Relaxed structures from a DFT study of these cases:
- a bilayer of α-In2Se3 (fourfold side up) on α-In2Se3 (fourfold side down) in AbBcA BaCcB stacking; under a vertical pressure of 8 GPa, sites lettered from the bottom, anions in capitals
- a bilayer of α-In2Se3 (fourfold side up) on α-In2Se3 (fourfold side down) in AbBcA AcBbA stacking; under a vertical pressure of 8 GPa, sites lettered from the bottom, anions in capitals
- a bilayer of α-In2Se3 (fourfold side up) on α-In2Se3 (fourfold side down) sliding from AbBcA BaCcB to AbBcA CbAaC stacking; under a vertical pressure of 8 GPa, sites lettered from the bottom, anions in capitals

They can include metastable forms, forms that only their symmetry keeps from distorting, and reference structures, such as a clean host or a free molecule. Many lattices were held, and may come from another functional.

A free-standing sheet (4 In and 6 Se atoms), relaxed in r2SCAN+rVV10 under a vertical pressure of 8 GPa:
10
Lattice="3.4881 -2.0138 0 3.4881 2.0138 0 0 0 31" pbc="T T F"
Se 0 0 7.46
In 2.325 0 8.603
Se 2.325 0 11.06
In 4.651 0 12.647
Se 0 0 13.906
Se 0 0 17.094
In 4.651 0 18.353
Se 2.325 0 19.94
In 2.325 0 22.397
Se 0 0 23.54

A free-standing sheet (4 In and 6 Se atoms), relaxed in r2SCAN+rVV10 with the layers' lateral shift held under a vertical pressure of 8 GPa:
10
Lattice="3.4881 -2.0138 0 3.4881 2.0138 0 0 0 31" pbc="T T F"
Se 0.216 0 7.963
In 2.561 0 9.109
Se 2.199 0 11.54
In 4.485 0 13.132
Se 6.817 0 14.383
Se 2.156 0 16.766
In 6.837 0 18.008
Se 4.168 0 19.779
In 2.134 0 21.556
Se 6.796 0 22.763

A free-standing sheet (4 In and 6 Se atoms), relaxed in r2SCAN+rVV10 under a vertical pressure of 8 GPa:
10
Lattice="3.4881 -2.0138 0 3.4881 2.0138 0 0 0 31" pbc="T T F"
Se 0 0 7.864
In 2.325 0 9.007
Se 2.325 0 11.463
In 4.651 0 13.049
Se 0 0 14.3
Se 2.325 0 16.691
In 0 0 17.955
Se 4.651 0 19.539
In 4.651 0 21.995
Se 2.325 0 23.138

A free-standing sheet (4 In and 6 Se atoms), relaxed in r2SCAN+rVV10 with the layers' lateral shift held under a vertical pressure of 8 GPa:
10
Lattice="3.4881 -2.0138 0 3.4881 2.0138 0 0 0 31" pbc="T T F"
Se 5.592 0 8.326
In 0.936 0 9.534
Se 3.019 0 11.299
In 5.695 0 13.066
Se 1.035 0 14.304
Se 3.844 0 16.69
In 1.547 0 17.94
Se 5.937 0 19.684
In 3.923 0 21.475
Se 1.609 0 22.681

A free-standing sheet (4 In and 6 Se atoms), relaxed in r2SCAN+rVV10 with the layers' lateral shift held under a vertical pressure of 8 GPa:
10
Lattice="3.4881 -2.0138 0 3.4881 2.0138 0 0 0 31" pbc="T T F"
Se 5.632 0 8.302
In 0.973 0 9.51
Se 3.025 0 11.287
In 5.656 0 13.038
Se 0.992 0 14.285
Se 4.48 0 16.715
In 2.168 0 17.962
Se 6.513 0 19.713
In 4.461 0 21.49
Se 2.144 0 22.698

A free-standing sheet (4 In and 6 Se atoms), relaxed in rev-vdW-DF2 under a vertical pressure of 8 GPa:
10
Lattice="3.5131 -2.0283 0 3.5131 2.0283 0 0 0 31" pbc="T T F"
Se 0 0 7.465
In 2.342 0 8.617
Se 2.342 0 11.097
In 4.684 0 12.666
Se 0 0 13.944
Se 0 0 17.056
In 4.684 0 18.334
Se 2.342 0 19.903
In 2.342 0 22.383
Se 0 0 23.535

A free-standing sheet (4 In and 6 Se atoms), relaxed in rev-vdW-DF2 with the layers' lateral shift held under a vertical pressure of 8 GPa:
10
Lattice="3.5131 -2.0283 0 3.5131 2.0283 0 0 0 31" pbc="T T F"
Se 0.263 0 7.999
In 2.63 0 9.157
Se 2.178 0 11.598
In 4.484 0 13.174
Se 6.84 0 14.446
Se 2.157 0 16.705
In 6.866 0 17.978
Se 4.228 0 19.729
In 2.152 0 21.497
Se 6.847 0 22.718

A free-standing sheet (4 In and 6 Se atoms), relaxed in rev-vdW-DF2 under a vertical pressure of 8 GPa:
10
Lattice="3.5131 -2.0283 0 3.5131 2.0283 0 0 0 31" pbc="T T F"
Se 0 0 7.884
In 2.342 0 9.037
Se 2.342 0 11.516
In 4.684 0 13.082
Se 0 0 14.355
Se 2.342 0 16.629
In 0 0 17.923
Se 4.684 0 19.487
In 4.684 0 21.967
Se 2.342 0 23.12

A free-standing sheet (4 In and 6 Se atoms), relaxed in rev-vdW-DF2 with the layers' lateral shift held under a vertical pressure of 8 GPa:
10
Lattice="3.5131 -2.0283 0 3.5131 2.0283 0 0 0 31" pbc="T T F"
Se 5.633 0 8.396
In 0.946 0 9.616
Se 3.079 0 11.375
In 5.71 0 13.11
Se 1.026 0 14.378
Se 3.872 0 16.607
In 1.546 0 17.904
Se 6.036 0 19.614
In 3.931 0 21.389
Se 1.595 0 22.609

A free-standing sheet (4 In and 6 Se atoms), relaxed in rev-vdW-DF2 with the layers' lateral shift held under a vertical pressure of 8 GPa:
10
Lattice="3.5131 -2.0283 0 3.5131 2.0283 0 0 0 31" pbc="T T F"
Se 5.663 0 8.374
In 0.973 0 9.593
Se 3.085 0 11.36
In 5.68 0 13.08
Se 0.993 0 14.366
Se 4.506 0 16.634
In 2.167 0 17.92
Se 6.598 0 19.64
In 4.486 0 21.407
Se 2.15 0 22.626

A free-standing sheet (4 In and 6 Se atoms), relaxed in optB86b-vdW under a vertical pressure of 8 GPa:
10
Lattice="3.505 -2.0236 0 3.505 2.0236 0 0 0 31" pbc="T T F"
Se 0 0 7.451
In 2.337 0 8.61
Se 2.337 0 11.088
In 4.673 0 12.66
Se 0 0 13.941
Se 0 0 17.059
In 4.673 0 18.34
Se 2.337 0 19.912
In 2.337 0 22.39
Se 0 0 23.549

A free-standing sheet (4 In and 6 Se atoms), relaxed in optB86b-vdW with the layers' lateral shift held under a vertical pressure of 8 GPa:
10
Lattice="3.505 -2.0236 0 3.505 2.0236 0 0 0 31" pbc="T T F"
Se 0.282 0 7.993
In 2.645 0 9.158
Se 2.157 0 11.591
In 4.46 0 13.17
Se 6.813 0 14.445
Se 2.148 0 16.708
In 6.844 0 17.983
Se 4.23 0 19.732
In 2.147 0 21.497
Se 6.83 0 22.723

A free-standing sheet (4 In and 6 Se atoms), relaxed in optB86b-vdW under a vertical pressure of 8 GPa:
10
Lattice="3.505 -2.0236 0 3.505 2.0236 0 0 0 31" pbc="T T F"
Se 0 0 7.871
In 2.337 0 9.031
Se 2.337 0 11.507
In 4.673 0 13.077
Se 0 0 14.352
Se 2.337 0 16.633
In 0 0 17.928
Se 4.673 0 19.496
In 4.673 0 21.973
Se 2.337 0 23.133

A free-standing sheet (4 In and 6 Se atoms), relaxed in optB86b-vdW with the layers' lateral shift held under a vertical pressure of 8 GPa:
10
Lattice="3.505 -2.0236 0 3.505 2.0236 0 0 0 31" pbc="T T F"
Se 5.617 0 8.39
In 0.941 0 9.615
Se 3.08 0 11.371
In 5.695 0 13.105
Se 1.024 0 14.376
Se 3.863 0 16.609
In 1.541 0 17.909
Se 6.031 0 19.619
In 3.918 0 21.391
Se 1.588 0 22.616

A free-standing sheet (4 In and 6 Se atoms), relaxed in optB86b-vdW with the layers' lateral shift held under a vertical pressure of 8 GPa:
10
Lattice="3.505 -2.0236 0 3.505 2.0236 0 0 0 31" pbc="T T F"
Se 5.645 0 8.367
In 0.968 0 9.592
Se 3.084 0 11.356
In 5.667 0 13.076
Se 0.993 0 14.365
Se 4.498 0 16.635
In 2.162 0 17.924
Se 6.589 0 19.644
In 4.473 0 21.408
Se 2.14 0 22.633

A free-standing sheet (4 In and 6 Se atoms), relaxed in LDA under a vertical pressure of 8 GPa:
10
Lattice="3.4482 -1.9908 0 3.4482 1.9908 0 0 0 31" pbc="T T F"
Se 0 0 7.55
In 2.299 0 8.696
Se 2.299 0 11.144
In 4.598 0 12.692
Se 0 0 13.96
Se 0 0 17.04
In 4.598 0 18.308
Se 2.299 0 19.856
In 2.299 0 22.304
Se 0 0 23.45

A free-standing sheet (4 In and 6 Se atoms), relaxed in LDA with the layers' lateral shift held under a vertical pressure of 8 GPa:
10
Lattice="3.4482 -1.9908 0 3.4482 1.9908 0 0 0 31" pbc="T T F"
Se 0.25 0 8.097
In 2.569 0 9.247
Se 2.144 0 11.66
In 4.409 0 13.212
Se 6.718 0 14.479
Se 2.113 0 16.679
In 6.726 0 17.952
Se 4.185 0 19.661
In 2.104 0 21.401
Se 6.71 0 22.613

A free-standing sheet (4 In and 6 Se atoms), relaxed in LDA under a vertical pressure of 8 GPa:
10
Lattice="3.4482 -1.9908 0 3.4482 1.9908 0 0 0 31" pbc="T T F"
Se 0 0 7.973
In 2.299 0 9.119
Se 2.299 0 11.566
In 4.598 0 13.11
Se 0 0 14.378
Se 2.299 0 16.607
In 0 0 17.895
Se 4.598 0 19.437
In 4.598 0 21.884
Se 2.299 0 23.031

A free-standing sheet (4 In and 6 Se atoms), relaxed in LDA with the layers' lateral shift held under a vertical pressure of 8 GPa:
10
Lattice="3.4482 -1.9908 0 3.4482 1.9908 0 0 0 31" pbc="T T F"
Se 5.524 0 8.494
In 0.925 0 9.704
Se 3.033 0 11.435
In 5.602 0 13.141
Se 1.007 0 14.406
Se 3.805 0 16.579
In 1.518 0 17.874
Se 5.942 0 19.556
In 3.847 0 21.301
Se 1.554 0 22.511

A free-standing sheet (4 In and 6 Se atoms), relaxed in LDA with the layers' lateral shift held under a vertical pressure of 8 GPa:
10
Lattice="3.4482 -1.9908 0 3.4482 1.9908 0 0 0 31" pbc="T T F"
Se 5.55 0 8.472
In 0.948 0 9.681
Se 3.04 0 11.42
In 5.575 0 13.111
Se 0.979 0 14.395
Se 4.427 0 16.605
In 2.127 0 17.889
Se 6.488 0 19.58
In 4.396 0 21.319
Se 2.102 0 22.528

A free-standing sheet (4 In and 6 Se atoms), relaxed in r2SCAN+rVV10 with the layers' lateral shift held under a vertical pressure of 8 GPa:
10
Lattice="3.4881 -2.0138 0 3.4881 2.0138 0 0 0 31" pbc="T T F"
Se 5.617 -0.035 8.263
In 0.967 -0.007 9.475
Se 3.065 -0.172 11.24
In 5.636 0.084 13.021
Se 0.993 0.13 14.26
Se 4.481 0.373 16.74
In 2.148 0.419 17.979
Se 3.065 -1.338 19.76
In 4.455 0.51 21.525
Se 2.129 0.538 22.737
